Relaxed structures from a DFT study of SiH3F adsorbed on Si-terminated TaSi2(10-12)

They can include metastable forms and reference structures, such as a clean host or a free molecule. Learned potentials proposed many of the starting structures, and made any amorphous part.

A slab (FH3Si61Ta27), relaxed in rev-vdW-DF2 with the first 45 atoms held:
92
Lattice="14.3049 0 0 -4.6427 10.6756 0 0 0 22.5" pbc="T T F"
Si 10.787 1.638 6
Si 6.519 2.264 6.038
Si -0.298 5.197 6
Si 9.74 5.822 6.038
Si 2.923 8.755 6
Si -1.344 9.381 6.038
Si 13.721 0.529 6.488
Si 2.636 4.087 6.488
Si 5.857 7.646 6.488
Ta 8.317 0.564 6.88
Si 4.068 1.101 6.86
Ta 11.538 4.123 6.88
Si 7.289 4.66 6.86
Ta 0.454 7.681 6.88
Si 10.509 8.218 6.86
Ta 0.257 3.004 7.31
Ta 3.478 6.563 7.31
Ta 6.698 10.121 7.31
Ta 1.67 0.107 7.74
Ta 4.891 3.665 7.74
Ta 8.112 7.224 7.74
Si 9.069 3.049 7.759
Si -2.015 6.607 7.759
Si 1.205 10.166 7.759
Si 12.182 1.921 8.132
Si 1.098 5.48 8.132
Si 4.319 9.038 8.132
Si 6.761 2.045 8.581
Si 2.493 2.671 8.62
Si 9.981 5.604 8.581
Si 5.714 6.229 8.62
Si -1.103 9.162 8.581
Si 8.935 9.788 8.62
Si 9.695 0.936 9.069
Si -1.389 4.494 9.069
Si 1.831 8.053 9.069
Si 0.042 1.508 9.442
Si 3.263 5.067 9.442
Si 6.483 8.625 9.442
Ta 4.291 0.971 9.461
Ta 7.512 4.53 9.461
Ta 10.733 8.088 9.461
Ta 10.536 3.411 9.891
Ta -0.548 6.97 9.891
Ta 2.672 10.528 9.891
Ta 11.954 0.518 10.312
Si 5.037 3.436 10.306
Ta 0.862 4.074 10.304
Si 8.292 7.009 10.34
Ta 4.083 7.638 10.296
Si -2.824 10.562 10.314
Si 8.177 2.331 10.698
Si 11.391 5.884 10.74
Si 0.311 9.452 10.684
Si 12.774 3.093 11.181
Si 5.908 6.003 11.186
Si 1.701 6.636 11.155
Si 9.135 9.539 11.248
Si 4.914 10.202 11.176
Si 2.697 2.457 11.262
Si 5.642 1.359 11.716
Si 8.862 4.923 11.712
Si -2.212 8.475 11.7
Ta 0.275 1.408 12.025
Ta 3.505 4.962 12.022
Ta 6.707 8.523 12.024
Si 10.418 1.906 12.199
Si -0.669 5.469 12.204
Si 2.549 9.038 12.197
Ta 3.324 0.229 12.391
Ta 6.529 3.794 12.376
Ta 9.775 7.33 12.543
Ta 7.904 0.897 12.833
Ta 0.081 8.047 12.818
Si 1.132 3.833 12.947
Si 4.353 7.369 12.935
Si 12.206 0.22 12.97
Ta 11.12 4.489 12.95
Si 4.147 2.664 13.246
Si 7.206 6.229 13.215
Si -3.715 9.839 13.206
Si 8.814 3.243 13.545
Si 12.718 2.558 13.572
Si 1.715 6.23 13.558
Si -2.07 6.942 13.603
Si 4.852 9.726 13.582
Si 1.008 10.431 13.614
H 9.406 7.525 14.387
H 11.106 4.705 14.836
Si 10.123 6.071 14.91
F 8.832 5.47 15.709
H 10.921 6.696 16.004

A slab (FH3Si61Ta27), relaxed in rev-vdW-DF2 with the first 45 atoms held:
92
Lattice="14.3049 0 0 -4.6427 10.6756 0 0 0 22.5" pbc="T T F"
Si 10.787 1.638 6
Si 6.519 2.264 6.038
Si -0.298 5.197 6
Si 9.74 5.822 6.038
Si 2.923 8.755 6
Si -1.344 9.381 6.038
Si 13.721 0.529 6.488
Si 2.636 4.087 6.488
Si 5.857 7.646 6.488
Ta 8.317 0.564 6.88
Si 4.068 1.101 6.86
Ta 11.538 4.123 6.88
Si 7.289 4.66 6.86
Ta 0.454 7.681 6.88
Si 10.509 8.218 6.86
Ta 0.257 3.004 7.31
Ta 3.478 6.563 7.31
Ta 6.698 10.121 7.31
Ta 1.67 0.107 7.74
Ta 4.891 3.665 7.74
Ta 8.112 7.224 7.74
Si 9.069 3.049 7.759
Si -2.015 6.607 7.759
Si 1.205 10.166 7.759
Si 12.182 1.921 8.132
Si 1.098 5.48 8.132
Si 4.319 9.038 8.132
Si 6.761 2.045 8.581
Si 2.493 2.671 8.62
Si 9.981 5.604 8.581
Si 5.714 6.229 8.62
Si -1.103 9.162 8.581
Si 8.935 9.788 8.62
Si 9.695 0.936 9.069
Si -1.389 4.494 9.069
Si 1.831 8.053 9.069
Si 0.042 1.508 9.442
Si 3.263 5.067 9.442
Si 6.483 8.625 9.442
Ta 4.291 0.971 9.461
Ta 7.512 4.53 9.461
Ta 10.733 8.088 9.461
Ta 10.536 3.411 9.891
Ta -0.548 6.97 9.891
Ta 2.672 10.528 9.891
Ta 11.945 0.515 10.304
Si 5.05 3.45 10.311
Ta 0.867 4.08 10.317
Si 8.258 6.997 10.31
Ta 4.086 7.632 10.299
Si -2.821 10.567 10.305
Si 8.174 2.326 10.7
Si 11.392 5.878 10.696
Si 0.316 9.446 10.709
Si 1.706 6.66 11.14
Si 2.705 2.461 11.239
Si 12.777 3.073 11.182
Si 9.145 9.582 11.241
Si 4.913 10.194 11.17
Si 5.924 6.021 11.265
Si 5.654 1.378 11.688
Si 8.864 4.923 11.725
Si -2.206 8.497 11.703
Ta 0.287 1.402 12.024
Ta 3.507 4.963 12.025
Ta 6.73 8.523 12.029
Si 10.395 1.914 12.205
Si -0.689 5.46 12.183
Si 2.529 9.045 12.176
Ta 3.318 0.245 12.375
Ta 6.543 3.792 12.386
Ta 9.751 7.369 12.385
Ta 7.898 0.9 12.842
Ta 11.132 4.44 12.838
Si 12.216 0.241 12.949
Si 4.345 7.391 12.937
Ta 0.068 8.033 12.919
Si 1.144 3.739 12.971
Si 4.136 2.669 13.238
Si -3.736 9.789 13.239
Si 7.365 6.222 13.251
Si 1.617 6.075 13.475
Si -2.293 6.803 13.512
Si 12.718 2.588 13.584
Si 8.855 3.301 13.618
Si 4.914 9.773 13.575
Si 0.969 10.479 13.617
H -1.169 7.664 14.412
Si 1.062 8.251 15.456
H 2.519 8.596 15.563
F 0.901 6.812 16.24
H 0.293 9.184 16.344
